Relaxed structures: P4/mbm Mo3B2(100) on Fm-3m CaO(100)

5 cells of Mo3B2(100) on 8 of CaO(100), with [01-1] along [011]; the film is strained by +0.9% and −3.5% in the plane and +1.0% along its normal. The learned potential PET-MAD placed the film on the substrate, for up to three pairs of terminations. DFT then relaxed up to 6 Å on each side of the interface, with the rest of the substrate held and the rest of the film rigid, and the same atoms of each slab alone.

The strained slab of P4/mbm Mo3B2(100) alone (40 B and 60 Mo atoms), relaxed in r2SCAN+rVV10:
100
Lattice="6.7783 0 0 0 13.5567 0 0 0 25.6" pbc="T T F"
B 2.723 1.975 7.189
B 4.078 4.686 7.189
B 5.434 7.398 7.189
B 0.011 10.109 7.189
B 1.367 12.82 7.189
Mo 0.621 1.33 7.53
Mo 1.977 4.042 7.53
Mo 3.332 6.753 7.53
Mo 4.688 9.464 7.53
Mo 6.044 12.175 7.53
Mo 3.253 0.018 8.256
Mo 4.609 2.729 8.256
Mo 5.965 5.44 8.256
Mo 0.542 8.152 8.256
Mo 1.898 10.863 8.256
B 5.471 0.605 8.612
B 0.048 3.317 8.612
B 1.404 6.028 8.612
B 2.76 8.739 8.612
B 4.115 11.451 8.612
Mo 2.147 2.269 9.383
Mo 3.503 4.981 9.383
Mo 4.859 7.692 9.383
Mo 6.214 10.403 9.383
Mo 0.791 13.115 9.383
B 4.266 1.206 9.979
B 5.622 3.917 9.979
B 0.199 6.629 9.979
B 1.555 9.34 9.979
B 2.91 12.051 9.979
Mo 6.466 1.805 10.423
Mo 1.043 4.517 10.423
Mo 2.399 7.228 10.423
Mo 3.754 9.939 10.423
Mo 5.11 12.651 10.423
Mo 2.445 0.423 11.348
Mo 3.801 3.135 11.348
Mo 5.156 5.846 11.348
Mo 6.512 8.557 11.348
Mo 1.089 11.269 11.348
B 1.549 2.567 11.703
B 2.905 5.278 11.703
B 4.261 7.989 11.703
B 5.616 10.7 11.703
B 0.194 13.412 11.703
Mo 4.872 0.906 12.396
Mo 6.227 3.618 12.396
Mo 0.805 6.329 12.396
Mo 2.16 9.04 12.396
Mo 3.516 11.752 12.396
B 2.777 1.951 13.084
B 4.133 4.662 13.084
B 5.489 7.374 13.084
B 0.066 10.085 13.084
B 1.422 12.796 13.084
Mo 0.551 1.371 13.422
Mo 1.907 4.082 13.422
Mo 3.263 6.794 13.422
Mo 4.618 9.505 13.422
Mo 5.974 12.216 13.422
Mo 3.263 0.014 14.378
Mo 4.619 2.725 14.378
Mo 5.975 5.437 14.378
Mo 0.552 8.148 14.378
Mo 1.908 10.86 14.378
B 5.486 0.596 14.702
B 0.064 3.308 14.702
B 1.419 6.019 14.702
B 2.775 8.73 14.702
B 4.131 11.442 14.702
Mo 2.148 2.266 15.418
Mo 3.504 4.978 15.418
Mo 4.86 7.689 15.418
Mo 6.215 10.4 15.418
Mo 0.793 13.112 15.418
B 4.178 1.25 16.165
B 5.534 3.961 16.165
B 0.112 6.673 16.165
B 1.467 9.384 16.165
B 2.823 12.095 16.165
Mo 6.428 1.82 16.472
Mo 1.005 4.531 16.472
Mo 2.361 7.243 16.472
Mo 3.716 9.954 16.472
Mo 5.072 12.665 16.472
Mo 2.361 0.469 17.377
Mo 3.717 3.18 17.377
Mo 5.072 5.892 17.377
Mo 6.428 8.603 17.377
Mo 1.006 11.314 17.377
B 1.475 2.599 17.667
B 2.831 5.311 17.667
B 4.186 8.022 17.667
B 5.542 10.733 17.667
B 0.119 13.445 17.667
Mo 4.958 0.858 18.366
Mo 6.314 3.569 18.366
Mo 0.891 6.28 18.366
Mo 2.247 8.992 18.366
Mo 3.602 11.703 18.366
